Relaxed point defects in Ca3AlSb3 (Pnma)

Each is one defect in a periodic cell, named by the atoms that it adds and removes. Nearby atoms may have rearranged, and its site needn't be the most stable one. Unless it was free, the lattice is the bulk crystal's, which may come from another functional.

One Al vacancy (Al11Ca36Sb36, net moment 0.5 μB), relaxed in r2SCAN+rVV10:
83
Lattice="12.8515 0 0 0 13.4569 0 12.8515 13.4569 14.225" pbc="T T T"
Ca 8.324 3.381 0.07
Ca 8.35 7.85 0.068
Ca 8.324 12.319 0.07
Sb 11.41 3.368 1.538
Sb 11.41 12.332 1.538
Ca 13.637 14.578 1.544
Ca 13.648 5.606 1.562
Sb 11.424 7.85 1.561
Ca 13.648 10.094 1.562
Sb 3.159 3.355 1.67
Sb 3.162 7.85 1.664
Sb 3.159 12.344 1.67
Sb 6.947 5.611 2.138
Sb 6.947 10.089 2.138
Sb 6.951 14.578 2.132
Al 5.569 3.361 2.888
Al 5.57 7.85 2.882
Al 5.569 12.339 2.888
Ca 9.941 5.619 3.12
Ca 9.941 10.081 3.12
Ca 9.951 14.578 3.099
Ca 16.362 5.605 3.958
Ca 16.362 10.095 3.958
Ca 16.354 14.578 3.964
Al 12.002 7.85 4.231
Al 11.999 12.331 4.215
Al 11.999 16.826 4.215
Sb 13.374 5.605 4.989
Sb 13.374 10.095 4.989
Sb 13.362 14.578 4.978
Sb 9.575 7.85 5.421
Sb 9.568 12.328 5.376
Sb 9.568 16.829 5.376
Ca 7.198 5.604 5.542
Sb 17.82 7.85 5.548
Ca 7.198 10.096 5.542
Sb 17.817 12.335 5.55
Ca 7.211 14.578 5.482
Sb 17.817 16.821 5.55
Ca 14.781 7.85 7.048
Ca 14.748 12.342 7.065
Ca 14.748 16.815 7.065
Ca 10.886 10.115 7.216
Ca 10.87 14.578 7.184
Ca 10.886 19.042 7.216
Sb 7.958 14.578 8.529
Sb 7.888 10.126 8.698
Ca 18.528 12.398 8.722
Ca 18.528 16.759 8.722
Sb 7.888 19.03 8.698
Ca 18.51 21.307 8.696
Sb 16.134 10.109 8.798
Sb 16.107 14.578 8.806
Sb 16.134 19.048 8.798
Sb 12.328 21.307 9.242
Sb 12.242 12.344 9.273
Sb 12.242 16.813 9.273
Al 13.692 10.125 9.985
Al 13.682 14.578 9.996
Al 13.692 19.032 9.985
Ca 9.312 21.307 10.279
Ca 21.986 12.484 10.437
Ca 21.986 16.673 10.437
Ca 15.851 12.329 11.124
Ca 15.851 16.828 11.124
Ca 15.754 21.307 11.057
Al 20.08 19.054 11.388
Al 20.08 23.559 11.388
Sb 18.862 12.363 12.069
Sb 18.862 16.794 12.069
Sb 18.751 21.307 12.076
Sb 22.559 19.076 12.537
Sb 22.559 23.538 12.537
Ca 12.104 12.31 12.606
Sb 14.321 14.578 12.641
Ca 12.104 16.847 12.606
Sb 14.308 19.073 12.644
Ca 12.076 21.307 12.629
Sb 14.308 23.541 12.644
Sb 22.698 14.578 12.724
Ca 17.432 14.578 14.088
Ca 17.388 19.034 14.093
Ca 17.388 23.58 14.093
